Relaxed structures from a DFT study of interstitial O in In4AsP3 (P-43m)

They can include metastable forms and reference structures, such as a clean host or a free molecule. Learned potentials proposed many of the starting structures, and made any amorphous part.

A periodic cell (As6In24OP18), relaxed in r2SCAN+rVV10:
49
Lattice="-5.9341 -5.9341 5.9341 -5.9341 5.9341 5.9341 -5.9341 0 -11.8683" pbc="T T T"
P -8.836 -0.093 -8.801
In -10.366 -1.536 -7.382
In -7.369 1.48 -7.419
P -8.916 2.92 -6.007
P -8.882 -2.969 -5.904
As -5.863 0.012 -5.893
As -11.732 5.834 -5.885
In -10.34 -4.405 -4.396
In -7.424 -1.481 -4.426
In -10.342 1.506 -4.424
In -13.348 4.41 -4.419
P -11.876 -2.948 -2.974
P -5.917 -2.936 -2.964
P -8.872 0.021 -2.957
P -2.915 0.026 -2.954
P -11.841 2.964 -2.962
In -7.451 -4.367 -1.499
In -10.371 -1.472 -1.524
In -4.41 -1.463 -1.512
In -13.366 1.53 -1.508
In -7.392 1.55 -1.515
In -10.349 4.459 -1.53
P -8.914 -2.919 -0.004
As -11.87 0.027 -0.007
As -5.898 0.036 0.014
P -8.882 3.006 -0.047
In -13.485 -1.476 1.387
In -7.43 -1.487 1.492
In -10.355 1.588 1.452
In -7.441 4.432 1.485
In -10.317 -4.368 1.557
In -4.362 1.396 1.647
P -11.994 -2.917 2.815
P -8.871 0.101 2.894
P -5.921 2.965 2.928
P -5.929 -2.949 2.978
P -14.814 0.029 2.97
In -10.67 -1.186 4.084
In -7.423 1.552 4.423
In -7.252 -4.557 4.455
O -9.752 -2.843 4.928
As -5.938 0.023 5.933
P -8.884 2.999 5.921
As -11.887 0.081 5.966
P -8.719 -3.261 6.069
In -7.46 -1.487 7.421
In -10.33 1.567 7.445
P -8.891 0.032 8.891
In -10.319 -1.543 10.296

A periodic cell (As12In48OP36), relaxed in r2SCAN+rVV10:
97
Lattice="5.9341 11.8683 5.9341 5.9341 5.9341 -11.8683 -5.9341 11.8683 -5.9341" pbc="T T T"
As 0.014 17.787 -17.774
P 2.968 11.874 -14.832
P 0.003 14.834 -14.821
In 1.519 16.297 -13.374
In 4.398 25.26 -13.364
P 2.975 8.895 -11.859
As 0.017 11.864 -11.859
P -2.959 14.829 -11.858
P 2.973 14.837 -11.862
As 0.009 17.796 -11.867
P 2.964 20.766 -11.866
As 5.908 23.783 -11.827
In 4.434 10.359 -10.355
In 1.517 13.38 -10.353
In 7.425 13.388 -10.364
In -1.5 16.294 -10.356
In 4.442 16.312 -10.38
In 1.515 19.301 -10.36
In 4.447 22.192 -10.363
In 7.495 19.186 -10.22
P 2.975 5.931 -8.885
P 0.011 8.906 -8.895
P 5.945 8.899 -8.896
P -2.937 11.855 -8.879
P 2.972 11.863 -8.895
P 0.007 14.836 -8.891
P 5.924 14.844 -8.896
P 2.978 17.794 -8.9
P 5.961 20.744 -8.894
P 0.009 20.776 -8.914
P 3.003 23.717 -8.903
P 8.943 17.696 -8.795
In 1.58 22.174 -7.468
In 4.434 7.444 -7.433
In 1.511 10.366 -7.429
In 7.449 10.367 -7.443
In -1.486 13.37 -7.425
In 4.43 13.37 -7.436
In 7.429 16.238 -7.379
In 1.51 16.301 -7.433
In 4.462 19.274 -7.443
In 10.377 19.294 -7.414
In 7.452 22.224 -7.438
In 4.436 25.237 -7.428
P -3.043 14.821 -6.009
P 3.03 20.747 -5.956
P -2.954 8.922 -5.925
P 2.97 8.898 -5.931
As 0.034 11.881 -5.906
As 5.942 11.864 -5.927
P 2.973 14.833 -5.934
P 8.896 14.806 -5.886
As -0.011 17.817 -5.949
As 5.949 17.78 -5.901
In -1.631 16.319 -4.552
In 1.519 19.348 -4.481
In 1.498 7.443 -4.435
In -1.49 10.378 -4.418
In 4.419 10.368 -4.426
In 7.445 13.349 -4.399
In -4.415 13.369 -4.414
In 1.525 13.416 -4.382
In 4.428 16.267 -4.411
In 10.36 16.289 -4.411
In 7.454 19.309 -4.413
In 4.441 22.226 -4.428
P -0.15 14.873 -3.12
P 2.955 5.929 -2.976
P 0.014 8.909 -2.959
P 2.999 17.871 -3.024
P 0.016 20.738 -2.956
P -2.946 11.876 -2.945
P 2.991 11.883 -2.942
P 5.942 14.815 -2.941
In 1.188 16.587 -1.847
In 1.448 4.423 -1.565
In 4.425 7.447 -1.533
In -1.506 7.453 -1.511
In 1.518 10.377 -1.496
In 4.598 13.223 -1.468
In -1.479 13.413 -1.507
In 7.446 16.29 -1.494
In 4.433 19.333 -1.497
In 1.51 22.228 -1.504
O 2.107 14.943 -1.002
As -0.004 5.932 -0.006
P 2.974 8.894 -0.001
As 0.029 11.902 0.01
As 5.924 17.799 -0.003
As 6.06 11.745 0.054
P 3.138 14.524 0.137
In 4.44 10.324 1.524
In 7.473 13.362 1.53
In 4.391 16.296 1.483
In 1.529 19.338 1.519
P 5.895 14.804 2.927
P 2.954 5.947 2.954

A periodic cell (As6In24OP18), relaxed in r2SCAN+rVV10:
49
Lattice="-5.9341 -5.9341 5.9341 -5.9341 5.9341 5.9341 -5.9341 0 -11.8683" pbc="T T T"
In -7.525 1.534 -7.382
P -8.627 -2.706 -6.014
As -5.786 0.163 -5.997
As -11.86 0.013 -5.94
P -8.943 2.991 -5.89
O -9.197 -3.346 -4.668
In -7.237 -1.277 -4.445
In -10.38 1.515 -4.403
In -10.66 -4.709 -4.081
P -5.93 -2.923 -2.987
P -8.884 0.019 -2.978
P -2.956 0.027 -2.963
P -11.868 2.998 -2.976
P -11.989 -2.935 -2.89
In -7.477 -4.372 -1.554
In -16.274 -1.506 -1.52
In -10.348 -1.514 -1.539
In -4.41 -1.502 -1.51
In -13.366 1.522 -1.54
In -7.444 1.528 -1.51
In -10.346 4.342 -1.428
P -8.855 -2.894 -0.006
As -11.863 0.008 -0.024
As -5.903 0.037 -0.021
P -8.882 2.93 0.067
In -10.281 -4.324 1.528
In -13.368 -1.485 1.492
In -1.518 -1.489 1.488
In -7.404 -1.44 1.501
In -10.379 1.491 1.534
In -4.421 1.539 1.506
In -7.429 4.465 1.504
P -11.868 -2.94 2.965
P -5.936 -2.935 2.958
P -8.9 0.006 2.982
P -2.967 0.025 2.955
P -5.935 2.987 2.967
P -14.828 -0.106 3.065
In -7.454 -4.371 4.418
In -10.379 -1.481 4.436
In -4.415 -1.49 4.414
In -7.441 1.523 4.431
As -5.951 -5.929 5.886
P -8.913 -2.937 5.93
As -11.893 0.047 5.907
P -8.905 2.971 5.94
In -7.454 -1.479 7.42
In -10.383 1.52 7.44
P -8.911 0.017 8.887

A periodic cell (As12In48OP36), relaxed in r2SCAN+rVV10:
97
Lattice="5.9341 11.8683 5.9341 5.9341 5.9341 -11.8683 -5.9341 11.8683 -5.9341" pbc="T T T"
In 1.483 19.305 -16.256
P 0.002 14.84 -14.839
In 1.516 16.307 -13.389
P 3.228 15.078 -11.957
P 2.97 20.773 -11.876
As 5.904 11.868 -11.843
As 0 17.773 -11.847
O 2.646 14.432 -10.623
In -1.532 16.277 -10.355
In 4.629 16.499 -10.404
In 1.517 19.305 -10.37
In 4.434 22.234 -10.373
In 4.406 10.341 -10.347
In 1.207 13.073 -10.017
P 2.972 5.928 -8.902
P 5.917 8.895 -8.874
P 5.939 14.867 -8.933
P 2.999 17.803 -8.929
P 0.012 20.772 -8.914
P 5.946 20.783 -8.9
P 2.97 23.737 -8.91
P 2.948 11.736 -8.784
P -0.125 14.821 -8.793
In 7.446 10.371 -7.45
In 4.401 13.404 -7.498
In 1.534 16.271 -7.49
In 4.407 25.27 -7.458
In 4.429 7.418 -7.422
In 7.447 16.295 -7.449
In 4.43 19.315 -7.447
In 1.51 22.232 -7.449
In 7.47 22.225 -7.444
In 1.495 10.256 -7.342
In -1.607 13.365 -7.349
As 5.933 11.898 -5.978
As 0.023 17.791 -5.974
As 5.901 23.712 -5.972
As 0.024 5.958 -5.936
P -2.965 8.897 -5.932
P 2.999 8.854 -5.875
As -5.924 11.865 -5.928
As -0.009 11.858 -5.93
P -3.02 14.849 -5.87
P 2.969 14.833 -5.947
P 8.906 14.838 -5.94
As 5.941 17.805 -5.943
P 2.958 20.759 -5.939
P 8.901 20.752 -5.931
In 1.529 7.419 -4.393
In -1.505 10.362 -4.427
In 4.462 10.382 -4.448
In 1.507 13.373 -4.442
In 7.441 13.373 -4.447
In -1.496 16.32 -4.444
In 4.43 16.298 -4.444
In 10.362 16.294 -4.434
In 1.496 19.299 -4.44
In 7.437 19.303 -4.42
In 4.407 22.209 -4.432
P 0.004 2.97 -2.964
P -2.954 5.936 -2.97
P 0.029 8.912 -2.983
P -2.951 11.877 -2.97
P 2.998 11.88 -2.994
P 5.943 14.838 -2.986
P 0.012 14.857 -2.993
P 2.968 17.801 -2.983
P -0.003 20.765 -2.977
P 5.926 20.761 -2.962
P 2.959 23.725 -2.96
P 2.967 5.91 -2.932
In 1.483 4.428 -1.476
In 4.439 7.447 -1.515
In -1.478 7.453 -1.538
In 1.545 10.373 -1.536
In -1.499 13.41 -1.535
In 4.442 13.385 -1.519
In 1.514 16.302 -1.518
In 7.434 16.299 -1.517
In -1.51 19.313 -1.515
In 4.418 19.302 -1.512
In 1.499 22.216 -1.509
As 0.157 12.023 -0.072
P 2.972 8.902 -0.011
As 5.936 11.867 -0.006
P 8.882 14.832 -0.002
P 3.024 14.886 -0.017
As 0.005 17.804 -0.01
In 1.504 7.452 1.497
In 4.426 10.365 1.498
In 7.436 13.369 1.511
In 1.596 13.461 1.52
In 4.462 16.325 1.504
In 1.506 19.308 1.506
P 2.971 5.941 2.955
P 2.981 11.874 2.968
In 4.441 13.373 4.431

A periodic cell (As6In24OP18, charge +1, net moment 1 μB), relaxed in HSE06:
49
Lattice="-5.9341 -5.9341 5.9341 -5.9341 5.9341 5.9341 -5.9341 0 -11.8683" pbc="T T T"
In -7.642 1.366 -7.263
P -8.863 -2.939 -5.946
As -11.876 -0.025 -5.91
As -5.894 -0.003 -5.94
P -8.953 3.005 -5.888
In -10.068 -4.751 -4.682
In -7.401 -1.507 -4.405
In -10.386 1.482 -4.392
In -13.357 4.42 -4.422
O -11.552 -4.003 -3.367
P -5.906 -2.952 -2.953
P -8.874 0.006 -2.97
P -2.938 -0.016 -2.968
P -5.886 2.918 -2.96
P -11.86 2.971 -2.965
P -12.084 -2.68 -2.734
In -7.395 -4.423 -1.509
In -4.397 -1.503 -1.501
In -13.35 1.522 -1.515
In -7.424 1.509 -1.496
In -10.339 4.415 -1.525
In -10.27 -1.414 -1.385
P -8.868 -2.988 0.008
As -11.863 0.044 0.042
As -5.934 -0.026 -0.012
P -8.892 2.966 -0.006
In -10.317 -4.443 1.515
In -13.281 -1.568 1.519
In -7.442 -1.497 1.514
In -10.335 1.534 1.532
In -4.444 1.482 1.482
In -7.428 4.416 1.498
P -5.945 2.914 2.935
P -5.948 -2.957 2.963
P -14.718 -0.087 2.988
P -8.9 -0.005 2.972
P -2.991 -0.026 2.952
In -7.427 -4.423 4.413
In -10.357 -1.512 4.419
In -4.457 -1.531 4.429
In -7.446 1.494 4.437
In -4.459 4.377 4.354
P -8.914 -2.995 5.923
As -11.852 -0.012 5.936
P -8.885 2.968 5.941
As -5.947 5.859 5.856
In -7.626 -1.408 7.403
In -10.386 1.546 7.426
P -8.968 0.07 8.933

A periodic cell (As6In24OP18), relaxed in HSE06:
49
Lattice="-5.9341 -5.9341 5.9341 -5.9341 5.9341 5.9341 -5.9341 0 -11.8683" pbc="T T T"
In -7.431 1.509 -7.463
In -10.342 -1.497 -7.448
P -8.877 3.032 -5.997
P -8.889 -2.974 -5.95
As -5.952 -0.006 -5.928
In -10.68 1.819 -4.735
In -10.358 -4.414 -4.436
In -7.406 -1.569 -4.42
In -13.33 -1.478 -4.424
In -4.459 1.439 -4.35
O -10.07 0.381 -3.41
P -11.84 -2.958 -2.954
P -5.949 2.969 -2.956
P -11.97 3.095 -2.984
P -2.969 -0.033 -2.925
P -8.783 -0.24 -2.736
In -4.441 -1.53 -1.494
In -13.36 1.506 -1.547
In -7.421 1.508 -1.466
In -10.371 4.454 -1.524
In -10.305 -1.686 -1.339
As -11.863 -0.028 -0.044
As -5.926 -0.015 0.026
P -8.925 2.975 -0.016
P -8.852 -3.113 0.13
In -13.369 -1.483 1.51
In -7.424 -1.531 1.53
In -1.586 -1.419 1.479
In -10.381 1.486 1.465
In -4.445 1.548 1.495
In -7.467 4.439 1.49
P -8.939 -0.02 2.911
P -5.961 2.991 2.947
P -5.908 -2.975 2.976
P -14.837 0.01 2.958
P -3.008 0.055 2.964
P -11.845 2.919 2.976
In -7.52 1.518 4.333
In -7.439 -4.419 4.423
In -10.345 -1.522 4.423
In -13.359 1.472 4.434
As -6.024 0.013 5.799
As -5.932 -5.92 5.922
P -8.875 -2.956 5.942
As -11.851 -0.025 5.93
P -8.906 2.966 5.923
In -10.361 1.511 7.421
P -8.892 0.017 8.865
In -10.366 -1.462 10.308

A periodic cell (As6In24OP18, charge -2), relaxed in HSE06:
49
Lattice="-5.9341 -5.9341 5.9341 -5.9341 5.9341 5.9341 -5.9341 0 -11.8683" pbc="T T T"
In -7.4 -1.46 -10.371
In -7.457 1.449 -7.407
P -8.88 -2.986 -6.079
P -8.916 2.975 -5.975
As -11.848 -0.022 -5.921
As -11.781 -5.844 -5.85
As -6.017 -0.088 -5.847
In -4.457 1.446 -4.401
In -10.363 1.57 -4.434
In -7.604 -1.686 -4.253
In -10.175 -4.25 -4.249
P -12.016 -2.987 -2.97
O -8.898 -2.96 -2.97
P -8.9 0.139 -2.971
P -11.884 2.973 -2.966
P -2.934 -0.001 -2.935
In -7.625 -4.251 -1.695
In -10.196 -1.686 -1.687
In -4.368 -1.522 -1.492
In -13.341 1.443 -1.537
In -7.434 1.567 -1.505
In -10.394 4.413 -1.459
As -11.783 -0.092 -0.093
As -5.949 -0.021 -0.013
P -8.883 2.974 0.03
P -8.919 -2.989 0.137
In -13.342 -1.524 1.453
In -7.447 -1.519 1.548
In -10.343 1.451 1.465
In -4.445 1.516 1.486
In -7.408 4.474 1.486
P -2.989 0.007 2.936
P -11.851 -2.96 2.961
P -5.933 -2.979 2.964
P -14.834 -0.154 2.964
P -8.878 0.01 2.99
P -11.717 2.948 2.962
P -5.934 2.984 2.964
In -10.401 -1.459 4.429
In -4.419 -1.519 4.38
In -7.419 1.512 4.445
In -7.406 -4.444 4.461
As -11.95 0.093 5.844
P -8.938 -2.964 5.888
P -8.864 2.971 5.971
In -7.499 -1.524 7.42
In -10.393 1.493 7.404
P -8.931 -0.002 8.863
In -10.39 -1.461 10.375

A periodic cell (As6In24OP18, charge +2), relaxed in HSE06:
49
Lattice="-5.9341 -5.9341 5.9341 -5.9341 5.9341 5.9341 -5.9341 0 -11.8683" pbc="T T T"
In -7.672 1.289 -7.247
P -8.828 -2.921 -5.981
As -5.871 -0.004 -5.941
P -8.983 2.997 -5.913
As -11.928 -5.841 -5.834
In -10.034 -4.575 -4.563
In -7.358 -1.518 -4.431
In -10.412 1.517 -4.4
P -12.478 -2.972 -2.97
O -10.932 -2.972 -2.985
P -8.823 0.049 -3.044
P -2.974 -0.006 -2.953
P -11.882 2.989 -2.969
In -13.355 1.501 -1.558
In -4.432 -1.51 -1.508
In -7.41 1.537 -1.499
In -10.345 4.399 -1.525
In -10.02 -1.373 -1.391
As -11.879 -0.083 -0.094
P -8.823 -3.019 0.034
As -5.947 -0.007 -0.004
P -8.905 2.957 -0.01
In -10.34 -4.425 1.529
In -13.333 -1.573 1.485
In -7.433 -1.479 1.539
In -1.549 -1.509 1.536
In -10.363 1.47 1.458
In -4.511 1.525 1.536
In -7.47 4.435 1.506
P -11.835 2.936 2.946
P -11.849 -2.981 2.954
P -5.991 -2.978 2.981
P -14.74 -0.063 2.996
P -8.921 0.005 2.961
P -3.077 -0.046 2.964
P -5.983 2.999 2.996
In -7.489 -4.408 4.435
In -4.504 -1.562 4.433
In -10.393 -1.485 4.4
In -13.303 1.495 4.426
In -7.481 1.525 4.424
In -4.525 4.47 4.468
P -8.992 -2.986 5.924
As -5.94 0.021 5.92
P -8.916 2.978 5.946
As -11.866 -0.016 5.952
In -7.697 -1.285 7.267
In -10.42 1.557 7.432
P -9.013 0.058 8.946

A periodic cell (As6In24OP18, charge -4), relaxed in HSE06:
49
Lattice="-5.9341 -5.9341 5.9341 -5.9341 5.9341 5.9341 -5.9341 0 -11.8683" pbc="T T T"
In -7.58 1.786 -7.754
In -10.449 -1.403 -7.307
As -6.012 0.143 -6.071
P -8.851 -2.783 -5.922
P -8.987 2.837 -5.905
As -12.1 -0.175 -5.699
In -10.055 -4.609 -4.568
In -7.357 -1.381 -4.457
In -10.47 1.43 -4.407
In -13.398 4.364 -4.342
In -13.716 -2.02 -3.959
P -2.982 -0.007 -3.053
P -11.481 -3.061 -3.016
P -8.82 0.069 -2.963
P -11.905 2.896 -2.871
In -7.396 -4.435 -1.461
In -10.158 -1.548 -1.535
In -4.424 -1.464 -1.527
In -7.364 1.59 -1.545
In -10.414 4.423 -1.453
In -16.114 -1.213 -1.262
In -13.527 1.362 -1.305
O -14.763 0.041 0.03
As -11.659 -0.029 -0.043
As -5.884 0.077 0.016
P -8.853 2.992 0.012
P -8.79 -2.964 0.08
As -0.162 0.064 0.086
In -13.537 -1.343 1.271
In -10.407 -4.416 1.453
In -7.373 -1.443 1.54
In -10.284 1.51 1.509
In -7.366 4.394 1.543
In -4.351 1.636 1.576
P -11.912 -2.874 2.827
P -11.851 2.978 2.947
P -5.924 -2.927 3.019
P -3.038 -0.056 2.974
P -8.83 0.061 3.005
P -14.751 -0.081 3.135
P -5.838 3.067 3.085
In -10.387 -1.485 4.316
In -7.498 -4.428 4.381
In -7.291 1.501 4.502
P -8.963 -2.953 5.784
P -8.876 3.001 5.869
As -11.804 0.01 5.955
In -10.34 1.62 7.421
P -8.922 0.111 8.797

A periodic cell (As6In24OP18, charge -1, net moment 1 μB), relaxed in HSE06:
49
Lattice="-5.9341 -5.9341 5.9341 -5.9341 5.9341 5.9341 -5.9341 0 -11.8683" pbc="T T T"
In -7.415 -1.482 -10.309
In -7.459 1.441 -7.39
P -8.884 -2.993 -6.094
As -11.832 -5.874 -5.891
As -11.858 -0.014 -5.933
P -8.9 2.964 -5.946
As -6.009 -0.097 -5.848
In -10.366 1.538 -4.432
In -4.454 1.453 -4.417
In -7.616 -1.69 -4.254
In -10.166 -4.256 -4.245
P -12.032 -2.995 -2.969
O -8.938 -2.989 -3.01
P -8.893 0.122 -2.963
P -11.864 2.966 -2.954
P -2.92 0.003 -2.931
In -7.627 -4.255 -1.702
In -10.186 -1.698 -1.698
In -16.253 -1.474 -1.495
In -4.372 -1.503 -1.487
In -13.332 1.433 -1.542
In -7.428 1.563 -1.499
In -10.383 4.405 -1.446
As -11.785 -0.098 -0.095
As -5.941 -0.003 -0.005
P -8.879 2.97 0.04
P -8.907 -2.985 0.115
In -13.321 -1.533 1.462
In -7.453 -1.499 1.533
In -10.361 1.459 1.47
In -4.443 1.519 1.497
In -7.395 4.472 1.489
P -5.931 -2.966 2.943
P -11.84 -2.969 2.966
P -14.834 -0.164 2.958
P -8.885 0.018 2.989
P -2.988 0.011 2.959
P -11.735 2.966 2.974
P -5.922 3.001 2.987
In -7.431 -4.368 4.437
In -4.44 -1.515 4.382
In -10.406 -1.449 4.434
In -7.424 1.522 4.441
As -11.963 0.087 5.837
P -8.947 -2.95 5.904
P -8.858 2.984 5.968
In -7.492 -1.514 7.407
In -10.401 1.483 7.383
P -8.917 0.008 8.855

A periodic cell (As6In24OP18, charge +1, net moment 1 μB), relaxed in DD-RSH-CAM:
49
Lattice="-5.9341 -5.9341 5.9341 -5.9341 5.9341 5.9341 -5.9341 0 -11.8683" pbc="T T T"
In -7.637 1.372 -7.272
P -8.865 -2.936 -5.942
As -11.878 -0.029 -5.908
As -5.894 0 -5.945
P -8.955 3.006 -5.888
In -10.082 -4.738 -4.667
In -7.398 -1.504 -4.406
In -10.387 1.481 -4.393
In -13.358 4.421 -4.421
O -11.552 -4.001 -3.365
P -5.905 -2.953 -2.954
P -8.873 0.006 -2.971
P -2.938 -0.017 -2.969
P -5.888 2.917 -2.962
P -11.861 2.972 -2.963
P -12.072 -2.687 -2.743
In -7.392 -4.423 -1.507
In -4.395 -1.504 -1.502
In -13.352 1.523 -1.512
In -7.425 1.51 -1.496
In -10.339 4.416 -1.526
In -10.265 -1.418 -1.386
P -8.865 -2.99 0.01
As -11.863 0.042 0.039
As -5.936 -0.029 -0.014
P -8.893 2.966 -0.007
In -10.318 -4.444 1.515
In -13.283 -1.566 1.517
In -7.441 -1.498 1.516
In -10.335 1.532 1.53
In -4.445 1.481 1.481
In -7.429 4.414 1.499
P -5.945 2.912 2.937
P -5.947 -2.958 2.964
P -14.718 -0.083 2.99
P -8.9 -0.007 2.972
P -2.991 -0.025 2.951
In -7.428 -4.423 4.413
In -10.357 -1.514 4.417
In -4.456 -1.53 4.428
In -7.446 1.492 4.438
In -4.459 4.379 4.356
P -8.915 -2.996 5.922
As -11.851 -0.015 5.938
P -8.883 2.968 5.941
As -5.949 5.862 5.859
In -7.627 -1.414 7.408
In -10.385 1.546 7.425
P -8.969 0.072 8.935

A periodic cell (As6In24OP18), relaxed in DD-RSH-CAM:
49
Lattice="-5.9341 -5.9341 5.9341 -5.9341 5.9341 5.9341 -5.9341 0 -11.8683" pbc="T T T"
In -7.43 1.51 -7.465
In -10.34 -1.5 -7.449
P -8.888 -2.976 -5.952
P -8.873 3.025 -5.989
As -5.953 -0.005 -5.929
In -10.675 1.806 -4.721
In -10.358 -4.413 -4.437
In -7.412 -1.563 -4.422
In -13.328 -1.479 -4.424
In -4.463 1.439 -4.347
O -10.072 0.383 -3.413
P -11.838 -2.956 -2.954
P -5.949 2.972 -2.953
P -11.968 3.096 -2.98
P -2.971 -0.032 -2.923
P -8.797 -0.229 -2.747
In -4.44 -1.532 -1.492
In -13.359 1.505 -1.548
In -7.429 1.512 -1.473
In -10.369 4.455 -1.522
In -10.3 -1.687 -1.339
As -11.862 -0.029 -0.047
As -5.931 -0.014 0.019
P -8.924 2.979 -0.013
P -8.849 -3.117 0.133
In -13.366 -1.482 1.511
In -7.424 -1.529 1.529
In -1.585 -1.419 1.478
In -10.384 1.49 1.463
In -4.449 1.549 1.491
In -7.467 4.443 1.493
P -8.942 -0.017 2.909
P -5.96 2.991 2.948
P -5.907 -2.974 2.975
P -14.838 0.01 2.956
P -3.01 0.056 2.962
P -11.848 2.924 2.975
In -7.52 1.519 4.332
In -7.436 -4.42 4.421
In -10.34 -1.523 4.425
In -13.359 1.472 4.432
As -6.022 0.01 5.798
As -5.929 -5.922 5.922
P -8.871 -2.958 5.943
As -11.85 -0.026 5.927
P -8.906 2.962 5.927
In -10.362 1.507 7.424
P -8.891 0.013 8.867
In -10.362 -1.469 10.314

A periodic cell (As6In24OP18, charge -2), relaxed in DD-RSH-CAM:
49
Lattice="-5.9341 -5.9341 5.9341 -5.9341 5.9341 5.9341 -5.9341 0 -11.8683" pbc="T T T"
In -7.394 -1.457 -10.376
In -7.452 1.448 -7.402
P -8.883 -2.988 -6.079
P -8.914 2.976 -5.973
As -11.853 -0.018 -5.926
As -11.767 -5.833 -5.84
As -6.029 -0.101 -5.837
In -4.462 1.443 -4.408
In -10.366 1.567 -4.436
In -10.166 -4.242 -4.238
In -7.614 -1.697 -4.244
P -12.017 -2.987 -2.971
O -8.899 -2.96 -2.971
P -8.9 0.136 -2.97
P -11.885 2.974 -2.966
P -2.936 0.001 -2.942
In -7.634 -4.242 -1.704
In -10.186 -1.697 -1.696
In -4.365 -1.521 -1.492
In -13.336 1.441 -1.532
In -7.434 1.567 -1.504
In -10.397 4.417 -1.458
As -11.769 -0.1 -0.102
As -5.947 -0.018 -0.018
P -8.888 2.977 0.031
P -8.916 -2.988 0.138
In -13.336 -1.52 1.451
In -7.443 -1.516 1.548
In -10.346 1.449 1.464
In -4.443 1.516 1.485
In -7.408 4.475 1.482
P -2.983 0.009 2.936
P -11.847 -2.96 2.961
P -5.933 -2.984 2.965
P -14.833 -0.154 2.962
P -8.882 0.006 2.993
P -11.716 2.949 2.964
P -5.933 2.985 2.963
In -10.407 -1.456 4.438
In -4.421 -1.515 4.38
In -7.422 1.515 4.442
In -7.402 -4.452 4.464
As -11.969 0.102 5.834
P -8.933 -2.966 5.887
P -8.865 2.966 5.975
In -7.499 -1.52 7.42
In -10.399 1.484 7.398
P -8.932 0.002 8.869
In -10.393 -1.459 10.379

A periodic cell (As6In24OP18, charge +2), relaxed in DD-RSH-CAM:
49
Lattice="-5.9341 -5.9341 5.9341 -5.9341 5.9341 5.9341 -5.9341 0 -11.8683" pbc="T T T"
In -7.662 1.295 -7.249
P -8.82 -2.917 -5.984
As -5.86 0.003 -5.946
P -8.982 3.003 -5.912
As -11.927 -5.813 -5.805
In -10.045 -4.525 -4.517
In -7.35 -1.511 -4.438
In -10.411 1.517 -4.405
P -8.821 0.049 -3.054
P -12.466 -2.971 -2.972
O -10.915 -2.973 -2.985
P -5.917 2.949 -2.978
P -11.885 2.99 -2.973
P -2.974 -0.005 -2.943
In -13.355 1.495 -1.559
In -4.437 -1.518 -1.511
In -7.414 1.531 -1.499
In -10.343 4.396 -1.529
In -10.03 -1.422 -1.442
As -11.873 -0.112 -0.124
P -8.821 -3.025 0.03
As -5.941 -0.004 -0.002
P -8.909 2.952 -0.01
In -10.37 1.452 1.443
In -10.333 -4.424 1.533
In -13.332 -1.571 1.483
In -7.435 -1.48 1.535
In -1.552 -1.505 1.535
In -4.512 1.532 1.547
In -7.48 4.431 1.51
P -11.835 2.928 2.935
P -5.993 -2.977 2.982
P -14.74 -0.063 2.996
P -8.925 0 2.959
P -3.077 -0.043 2.965
P -5.985 3.01 3.007
In -7.491 -4.405 4.442
In -4.501 -1.564 4.436
In -10.395 -1.485 4.404
In -13.3 1.49 4.424
In -7.491 1.527 4.419
In -4.532 4.487 4.486
P -8.993 -2.986 5.931
As -5.942 0.024 5.913
P -8.919 2.978 5.947
As -11.871 -0.022 5.96
In -7.687 -1.286 7.275
In -10.422 1.556 7.431
P -9.018 0.057 8.949

A periodic cell (As6In24OP18, charge -4), relaxed in DD-RSH-CAM:
49
Lattice="-5.9341 -5.9341 5.9341 -5.9341 5.9341 5.9341 -5.9341 0 -11.8683" pbc="T T T"
In -7.577 1.782 -7.752
In -10.453 -1.403 -7.303
As -6.016 0.148 -6.076
P -8.852 -2.782 -5.921
P -8.991 2.831 -5.904
As -12.11 -0.181 -5.691
In -10.049 -4.617 -4.577
In -7.356 -1.379 -4.456
In -10.476 1.428 -4.404
In -13.4 4.356 -4.335
In -13.706 -2.015 -3.969
P -2.983 -0.007 -3.057
P -11.481 -3.069 -3.026
P -8.821 0.071 -2.963
P -11.912 2.885 -2.861
In -7.397 -4.435 -1.461
In -10.159 -1.553 -1.54
In -4.425 -1.461 -1.528
In -7.363 1.595 -1.547
In -10.418 4.419 -1.454
In -16.107 -1.208 -1.257
In -13.534 1.355 -1.3
O -14.763 0.04 0.027
As -11.656 -0.031 -0.045
As -5.88 0.084 0.019
P -8.852 2.993 0.012
P -8.791 -2.964 0.082
As -0.168 0.062 0.09
In -13.544 -1.338 1.262
In -10.412 -4.413 1.454
In -7.371 -1.441 1.541
In -10.282 1.511 1.511
In -7.363 4.39 1.548
In -4.345 1.642 1.581
P -11.921 -2.864 2.818
P -11.852 2.977 2.947
P -5.923 -2.927 3.021
P -3.039 -0.059 2.976
P -8.826 0.064 3.008
P -14.753 -0.084 3.136
P -5.826 3.076 3.096
In -10.391 -1.483 4.31
In -7.499 -4.428 4.379
In -7.284 1.503 4.503
P -8.962 -2.947 5.781
P -8.873 3.002 5.863
As -11.802 0.009 5.958
In -10.336 1.626 7.42
P -8.918 0.108 8.791

A periodic cell (As6In24OP18, charge -1, net moment 1 μB), relaxed in DD-RSH-CAM:
49
Lattice="-5.9341 -5.9341 5.9341 -5.9341 5.9341 5.9341 -5.9341 0 -11.8683" pbc="T T T"
In -7.409 -1.474 -10.311
In -7.462 1.434 -7.383
P -8.878 -2.997 -6.099
As -11.819 -5.854 -5.875
As -11.856 -0.017 -5.933
P -8.903 2.966 -5.949
As -6.019 -0.111 -5.835
In -4.457 1.444 -4.412
In -10.367 1.541 -4.434
In -10.152 -4.242 -4.23
In -7.632 -1.705 -4.24
P -12.039 -2.998 -2.965
O -8.937 -2.987 -3.01
P -8.893 0.127 -2.963
P -11.863 2.968 -2.954
P -2.915 0.003 -2.926
In -7.642 -4.242 -1.718
In -10.173 -1.713 -1.714
In -16.259 -1.464 -1.49
In -4.369 -1.506 -1.488
In -13.328 1.425 -1.548
In -7.427 1.565 -1.498
In -10.384 4.402 -1.441
As -11.777 -0.112 -0.106
As -5.942 -0.006 -0.006
P -8.877 2.97 0.044
P -8.911 -2.99 0.119
In -13.319 -1.538 1.459
In -7.455 -1.501 1.534
In -10.36 1.453 1.464
In -4.446 1.522 1.5
In -7.392 4.479 1.487
P -5.93 -2.968 2.942
P -11.837 -2.969 2.966
P -14.833 -0.17 2.958
P -8.884 0.018 2.989
P -2.989 0.013 2.957
P -11.731 2.963 2.97
P -5.922 3.008 2.989
In -7.428 -4.366 4.443
In -4.437 -1.516 4.379
In -10.41 -1.443 4.434
In -7.422 1.524 4.44
As -11.974 0.103 5.824
P -8.954 -2.948 5.902
P -8.852 2.987 5.97
In -7.496 -1.516 7.407
In -10.402 1.487 7.377
P -8.923 0.009 8.85
